Relaxed structures: F-43m SiC(110) on P63/mmc BN(0001)

4 cells of SiC(110) on 10 of BN(0001), with [001] along [1-100]; the film is strained by +1.7% and −0.4% in the plane and +0.1% along its normal. The learned potential PET-MAD placed the film on the substrate, for up to three pairs of terminations. DFT then relaxed up to 6 Å on each side of the interface, with the rest of the substrate held and the rest of the film rigid, and the same atoms of each slab alone.

The interface (60 B, 48 C, 60 N and 48 Si atoms), relaxed in r2SCAN+rVV10:
216
Lattice="0 4.3341 0 -12.5114 0 0 0 0 50.4" pbc="T T F"
N -11.244 0.723 6.864
N -8.742 0.723 6.864
N -6.239 0.723 6.864
N -3.737 0.723 6.864
N -1.235 0.723 6.864
B -12.495 1.445 6.865
B -9.992 1.445 6.865
B -7.49 1.445 6.865
B -4.988 1.445 6.865
B -2.486 1.445 6.865
N -12.495 2.89 6.864
N -9.993 2.89 6.864
N -7.49 2.89 6.864
N -4.988 2.89 6.864
N -2.486 2.89 6.864
B -11.244 3.612 6.865
B -8.741 3.612 6.865
B -6.239 3.612 6.865
B -3.737 3.612 6.865
B -1.234 3.612 6.865
B -11.27 0.713 10.188
B -8.768 0.713 10.188
B -6.265 0.713 10.188
B -3.763 0.713 10.188
B -1.261 0.713 10.188
N -10.019 1.436 10.188
N -7.517 1.436 10.188
N -5.014 1.436 10.188
N -2.512 1.436 10.188
N -0.01 1.436 10.188
B -10.019 2.88 10.188
B -7.516 2.88 10.188
B -5.014 2.88 10.188
B -2.512 2.88 10.188
B -0.01 2.88 10.188
N -11.27 3.603 10.188
N -8.768 3.603 10.188
N -6.266 3.603 10.188
N -3.763 3.603 10.188
N -1.261 3.603 10.188
N -11.26 0.722 13.556
N -8.758 0.722 13.556
N -6.256 0.722 13.556
N -3.753 0.722 13.556
N -1.251 0.722 13.556
B -10.009 1.445 13.556
B -7.507 1.445 13.556
B -5.005 1.445 13.556
B -2.502 1.445 13.556
B 0 1.445 13.556
N -10.009 2.889 13.556
N -7.507 2.889 13.556
N -5.005 2.889 13.556
N -2.502 2.889 13.556
N 0 2.889 13.556
B -11.26 3.612 13.556
B -8.758 3.612 13.556
B -6.256 3.612 13.556
B -3.753 3.612 13.556
B -1.251 3.612 13.556
B -11.26 0.722 16.792
B -8.758 0.722 16.792
B -6.256 0.722 16.792
B -3.753 0.722 16.792
B -1.251 0.722 16.792
N -10.009 1.445 16.792
N -7.507 1.445 16.792
N -5.005 1.445 16.792
N -2.502 1.445 16.792
N 0 1.445 16.792
B -10.009 2.889 16.792
B -7.507 2.889 16.792
B -5.005 2.889 16.792
B -2.502 2.889 16.792
B 0 2.889 16.792
N -11.26 3.612 16.792
N -8.758 3.612 16.792
N -6.256 3.612 16.792
N -3.753 3.612 16.792
N -1.251 3.612 16.792
N -11.261 0.698 20.122
N -8.759 0.699 20.119
N -6.256 0.699 20.113
N -3.755 0.699 20.113
N -1.253 0.699 20.118
B -10.01 1.421 20.123
B -7.507 1.42 20.117
B -5.005 1.422 20.114
B -2.504 1.421 20.117
B -0.001 1.42 20.123
N -10.01 2.866 20.124
N -7.508 2.865 20.118
N -5.005 2.867 20.114
N -2.503 2.866 20.117
N -0.001 2.865 20.123
B -11.261 3.588 20.122
B -8.758 3.588 20.119
B -6.257 3.588 20.115
B -3.754 3.589 20.115
B -1.252 3.588 20.119
B -8.768 0.664 23.442
B -6.268 0.658 23.426
B -3.764 0.655 23.425
B -1.262 0.659 23.441
N -10.021 1.382 23.416
N -7.519 1.382 23.41
N -5.016 1.376 23.406
N -2.513 1.376 23.41
N -0.01 1.377 23.416
B -7.515 2.824 23.429
B -5.014 2.818 23.408
B -2.515 2.818 23.425
N -6.264 3.545 23.423
N -3.764 3.542 23.418
B -11.27 0.66 23.45
B -10.017 2.821 23.463
B -0.014 2.818 23.46
N -11.272 3.544 23.507
N -8.768 3.549 23.476
N -1.263 3.544 23.468
C -9.761 0.533 26.644
C -6.634 0.531 26.638
C -3.505 0.53 26.635
C -0.377 0.533 26.642
Si -11.325 4.029 26.848
Si -8.199 4.03 26.852
Si -5.07 4.032 26.857
Si -1.94 4.03 26.853
Si -9.763 1.657 28.113
Si -6.635 1.655 28.11
Si -3.506 1.653 28.108
Si -0.377 1.657 28.112
C -11.326 2.711 28.145
C -8.198 2.708 28.144
C -5.069 2.707 28.143
C -1.943 2.706 28.144
C -9.762 0.577 29.702
C -6.635 0.576 29.701
C -3.506 0.577 29.701
C -0.378 0.578 29.702
Si -11.326 3.834 29.714
Si -8.199 3.833 29.713
Si -5.07 3.833 29.715
Si -1.942 3.833 29.714
Si -9.761 1.653 31.241
Si -6.634 1.654 31.24
Si -3.506 1.654 31.24
Si -0.378 1.654 31.241
C -11.325 2.731 31.241
C -8.198 2.732 31.241
C -5.071 2.732 31.243
C -1.942 2.732 31.242
C -9.761 0.568 32.785
C -6.633 0.568 32.785
C -3.506 0.568 32.785
C -0.378 0.568 32.785
Si -11.325 3.824 32.785
Si -8.197 3.824 32.785
Si -5.07 3.824 32.785
Si -1.942 3.824 32.785
Si -9.761 1.657 34.326
Si -6.633 1.657 34.326
Si -3.506 1.657 34.326
Si -0.378 1.657 34.326
C -11.325 2.735 34.326
C -8.197 2.735 34.326
C -5.069 2.735 34.326
C -1.942 2.735 34.326
C -9.761 0.568 35.866
C -6.633 0.568 35.866
C -3.506 0.568 35.866
C -0.378 0.568 35.866
Si -11.325 3.824 35.866
Si -8.197 3.824 35.866
Si -5.07 3.824 35.866
Si -1.942 3.824 35.866
Si -9.761 1.657 37.406
Si -6.633 1.657 37.406
Si -3.506 1.657 37.406
Si -0.378 1.657 37.406
C -11.325 2.735 37.406
C -8.197 2.735 37.406
C -5.069 2.735 37.406
C -1.942 2.735 37.406
C -9.763 0.562 38.941
C -6.635 0.562 38.941
C -3.507 0.562 38.941
C -0.38 0.562 38.941
Si -11.327 3.821 38.945
Si -8.199 3.821 38.945
Si -5.071 3.821 38.945
Si -1.943 3.821 38.945
Si -9.764 1.659 40.461
Si -6.636 1.659 40.461
Si -3.508 1.659 40.461
Si -0.38 1.659 40.461
C -11.328 2.738 40.486
C -8.2 2.738 40.486
C -5.072 2.738 40.486
C -1.944 2.738 40.486
C -9.763 0.537 42.035
C -6.635 0.537 42.035
C -3.507 0.537 42.035
C -0.379 0.537 42.035
Si -11.327 3.82 42.068
Si -8.199 3.82 42.068
Si -5.071 3.82 42.068
Si -1.943 3.82 42.068
Si -9.764 1.88 43.306
Si -6.636 1.88 43.306
Si -3.508 1.88 43.306
Si -0.38 1.88 43.306
C -11.327 2.682 43.53
C -8.199 2.682 43.53
C -5.071 2.682 43.53
C -1.943 2.682 43.53

The strained slab of F-43m SiC(110) alone (48 C and 48 Si atoms), relaxed in r2SCAN+rVV10:
96
Lattice="0 4.3341 0 -12.5114 0 0 0 0 30.24" pbc="T T F"
C -9.76 0.51 6.668
C -6.632 0.51 6.667
C -3.504 0.511 6.668
C -0.377 0.51 6.668
Si -11.324 4.017 6.888
Si -8.196 4.017 6.888
Si -5.068 4.017 6.888
Si -1.94 4.017 6.888
Si -9.76 1.639 8.136
Si -6.632 1.639 8.136
Si -3.504 1.639 8.136
Si -0.376 1.639 8.136
C -11.324 2.692 8.173
C -8.196 2.692 8.173
C -5.068 2.692 8.174
C -1.94 2.692 8.173
C -9.76 0.562 9.728
C -6.632 0.562 9.727
C -3.504 0.562 9.727
C -0.376 0.562 9.727
Si -11.324 3.817 9.742
Si -8.196 3.817 9.742
Si -5.068 3.817 9.742
Si -1.94 3.817 9.742
Si -9.759 1.639 11.266
Si -6.631 1.638 11.266
Si -3.503 1.638 11.266
Si -0.376 1.638 11.266
C -11.323 2.716 11.27
C -8.195 2.717 11.27
C -5.067 2.716 11.27
C -1.94 2.717 11.27
C -9.759 0.553 12.81
C -6.631 0.553 12.81
C -3.503 0.553 12.81
C -0.375 0.553 12.81
Si -11.323 3.81 12.81
Si -8.195 3.81 12.81
Si -5.067 3.81 12.81
Si -1.939 3.81 12.81
Si -9.759 1.643 14.351
Si -6.631 1.643 14.351
Si -3.503 1.643 14.351
Si -0.376 1.643 14.351
C -11.323 2.72 14.351
C -8.195 2.72 14.351
C -5.067 2.72 14.351
C -1.939 2.72 14.351
C -9.759 0.553 15.891
C -6.631 0.553 15.891
C -3.503 0.553 15.891
C -0.375 0.553 15.891
Si -11.323 3.81 15.891
Si -8.195 3.81 15.891
Si -5.067 3.81 15.891
Si -1.939 3.81 15.891
Si -9.759 1.643 17.431
Si -6.631 1.643 17.431
Si -3.503 1.643 17.431
Si -0.376 1.643 17.431
C -11.323 2.72 17.431
C -8.195 2.72 17.431
C -5.067 2.72 17.431
C -1.939 2.72 17.431
C -9.761 0.547 18.966
C -6.633 0.547 18.966
C -3.505 0.547 18.966
C -0.377 0.547 18.966
Si -11.324 3.806 18.97
Si -8.197 3.806 18.97
Si -5.069 3.806 18.97
Si -1.941 3.806 18.97
Si -9.762 1.644 20.486
Si -6.634 1.644 20.486
Si -3.506 1.644 20.486
Si -0.378 1.644 20.486
C -11.326 2.723 20.511
C -8.198 2.723 20.511
C -5.07 2.723 20.511
C -1.942 2.723 20.511
C -9.76 0.522 22.06
C -6.632 0.522 22.06
C -3.505 0.522 22.06
C -0.377 0.522 22.06
Si -11.325 3.805 22.093
Si -8.197 3.805 22.093
Si -5.069 3.805 22.093
Si -1.941 3.805 22.093
Si -9.761 1.865 23.331
Si -6.634 1.865 23.331
Si -3.506 1.865 23.331
Si -0.378 1.865 23.331
C -11.325 2.667 23.555
C -8.197 2.667 23.555
C -5.069 2.667 23.555
C -1.941 2.667 23.555
